Relaxed structures from a DFT study of the 180° domain wall on (21-30) in wurtzite Al0.500Ga0.500N

They can include metastable forms and reference structures, such as a clean host or a free molecule. Learned potentials proposed many of the starting structures, and made any amorphous part.

The alloy with the wall at one place (54 Al, 54 Ga and 108 N atoms), relaxed in r2SCAN+rVV10:
216
Lattice="10.1658 0 0 0 8.3034 0 0.0104 2.963 27.8269" pbc="T T T"
N 2.75 0.231 0.342
N 7.822 0.208 0.415
Al 4.654 0.254 0.373
Al 9.728 0.253 0.376
N 0.154 1.97 0.72
Ga 2.139 1.987 0.743
N 5.205 2.003 0.719
Ga 7.195 1.979 0.739
N 2.767 5.58 1.389
Al 4.682 5.586 1.414
Ga 9.722 5.604 1.446
N 7.732 5.592 1.464
N 0.175 7.392 1.702
Ga 2.109 7.351 1.714
N 5.277 7.353 1.681
Al 7.164 7.354 1.727
Al 4.659 2.619 2.41
Ga 9.713 2.618 2.42
N 2.771 2.587 2.46
N 7.766 2.64 2.463
N 0.198 4.397 2.778
Ga 2.136 4.394 2.759
N 5.255 4.388 2.758
Al 7.152 4.394 2.773
Ga 4.638 7.965 3.431
N 7.766 7.993 3.41
N 2.687 7.966 3.474
Ga 9.723 7.97 3.453
N 0.233 1.446 3.802
Al 2.125 1.429 3.796
Al 7.17 1.438 3.798
N 5.279 1.471 3.784
N 7.764 4.943 4.478
N 2.761 5.033 4.486
Al 4.656 4.971 4.469
Ga 9.714 4.987 4.503
N 5.25 6.725 4.791
Al 2.104 6.769 4.808
Ga 7.186 6.772 4.809
N 0.201 6.781 4.852
N 2.774 2.011 5.461
Al 4.671 2.034 5.485
N 7.749 2.021 5.501
Ga 9.705 2.021 5.513
Ga 2.125 3.8 5.844
N 5.264 3.805 5.84
N 0.175 3.806 5.902
Al 7.171 3.791 5.852
N 2.701 7.345 6.495
Ga 4.641 7.355 6.519
N 7.833 7.399 6.532
Al 9.728 7.352 6.536
N 5.295 0.854 6.822
N 0.156 0.798 6.882
Ga 2.102 0.843 6.857
Al 7.189 0.84 6.871
N 7.821 4.349 7.544
Al 4.66 4.386 7.543
N 2.767 4.356 7.587
Al 9.72 4.39 7.576
N 5.231 6.145 7.918
N 0.144 6.155 7.872
Ga 2.102 6.154 7.896
Ga 7.184 6.167 7.894
Ga 4.664 1.435 8.569
N 7.748 1.429 8.584
Ga 9.707 1.443 8.601
N 2.71 1.471 8.585
Al 2.097 3.217 8.921
N 5.311 3.239 8.888
Al 7.2 3.207 8.922
N 0.195 3.253 8.943
N 2.744 6.742 9.634
Al 4.646 6.764 9.603
N 7.791 6.805 9.622
Ga 9.727 6.757 9.625
Ga 2.102 8.543 9.947
N 5.292 8.504 9.935
N 0.158 8.561 10.007
Al 7.187 8.556 9.959
N 2.687 3.826 10.601
Ga 4.645 3.806 10.623
N 7.835 3.765 10.618
Al 9.735 3.8 10.646
N 0.193 5.551 11.023
Al 2.095 5.576 10.967
N 5.254 5.612 10.955
Ga 7.193 5.572 10.988
N 2.733 9.141 11.665
Ga 4.675 9.136 11.669
N 7.798 9.134 11.665
Al 9.7 9.138 11.684
N 0.112 2.605 12.012
Ga 2.069 2.616 11.982
N 5.333 2.624 11.994
Al 7.224 2.612 11.993
N 2.714 6.162 12.645
Ga 4.657 6.182 12.708
N 7.828 6.19 12.729
Al 9.721 6.169 12.703
N 0.127 7.945 13.039
Ga 2.079 7.944 13.032
Al 7.206 7.95 13.034
N 5.32 7.964 13.08
N 2.738 3.199 13.695
Ga 4.67 3.209 13.728
N 7.82 3.242 13.689
Al 9.711 3.213 13.723
N 0.132 4.963 14.015
Ga 2.116 4.969 14.015
Al 7.214 4.989 14.036
N 5.299 4.988 14.069
N 2.779 8.546 14.709
N 7.808 8.531 14.708
Al 4.688 8.563 14.74
Al 9.713 8.575 14.715
N 0.138 2.007 15.035
Ga 2.131 1.993 15.053
N 5.235 1.994 15.11
Ga 7.214 2.007 15.056
N 7.293 5.609 15.82
N 2.226 5.544 15.86
Ga 0.245 5.598 15.851
Al 5.377 5.591 15.851
Ga 2.835 7.31 16.186
N 4.824 7.337 16.177
Al 7.885 7.338 16.172
N 9.799 7.374 16.156
Ga 0.246 2.622 16.883
Al 5.356 2.631 16.874
N 7.271 2.604 16.909
N 2.227 2.654 16.865
Al 2.847 4.38 17.182
N 4.748 4.395 17.18
Ga 7.894 4.396 17.189
N 9.824 4.41 17.242
N 7.285 7.983 17.838
Ga 0.272 7.953 17.872
N 2.207 7.954 17.875
Al 5.392 7.952 17.853
Ga 2.839 9.742 18.216
N 4.78 9.708 18.171
Al 7.9 9.726 18.213
N 9.791 9.739 18.265
N 2.212 4.943 18.886
Al 0.311 4.975 18.917
Al 5.343 4.989 18.89
N 7.227 4.983 18.916
Ga 2.855 6.749 19.243
N 9.84 6.711 19.237
N 4.816 6.774 19.231
Ga 7.894 6.769 19.247
Al 0.278 10.331 19.937
Ga 5.381 10.327 19.914
N 7.327 10.283 19.924
N 2.175 10.355 19.94
N 4.704 3.821 20.229
Al 2.802 3.798 20.273
Ga 7.933 3.794 20.27
N 9.892 3.805 20.278
Al 5.391 7.357 20.942
Ga 0.27 7.354 20.963
N 2.206 7.357 20.954
N 7.293 7.374 21.007
Ga 2.834 9.148 21.308
N 4.777 9.1 21.282
Al 7.909 9.139 21.301
N 9.805 9.165 21.273
Al 0.283 4.393 21.99
N 2.186 4.352 21.98
Ga 5.375 4.395 21.965
N 7.328 4.405 22.013
Ga 2.824 6.161 22.337
N 4.768 6.205 22.293
Al 7.92 6.17 22.328
N 9.821 6.142 22.356
Ga 0.292 9.74 23.013
Ga 5.372 9.733 23.019
N 7.33 9.773 22.983
N 2.243 9.741 23.061
N 4.697 3.219 23.342
Al 7.934 3.219 23.344
Al 2.807 3.21 23.354
N 9.83 3.248 23.364
N 7.33 6.725 24.027
Al 0.276 6.751 24.034
N 2.173 6.801 24.05
Ga 5.383 6.77 24.043
Al 2.827 8.54 24.391
Ga 7.92 8.54 24.369
N 9.861 8.507 24.383
N 4.724 8.553 24.42
N 7.321 3.827 25.021
Al 0.289 3.804 25.065
N 2.188 3.764 25.058
Ga 5.376 3.792 25.069
Ga 2.82 5.572 25.416
N 4.755 5.582 25.444
Al 7.923 5.572 25.397
N 9.82 5.559 25.367
N 2.272 9.133 26.105
Al 5.342 9.137 26.112
N 7.222 9.141 26.078
Ga 0.324 9.153 26.111
Al 2.833 10.901 26.389
N 4.754 10.882 26.425
Ga 7.892 10.906 26.385
N 9.882 10.95 26.415
N 7.263 6.157 27.05
Ga 0.257 6.202 27.087
N 2.23 6.234 27.122
Al 5.353 6.192 27.111
Al 2.861 7.944 27.438
N 4.78 7.935 27.447
Ga 7.842 7.933 27.441
N 9.808 7.961 27.446
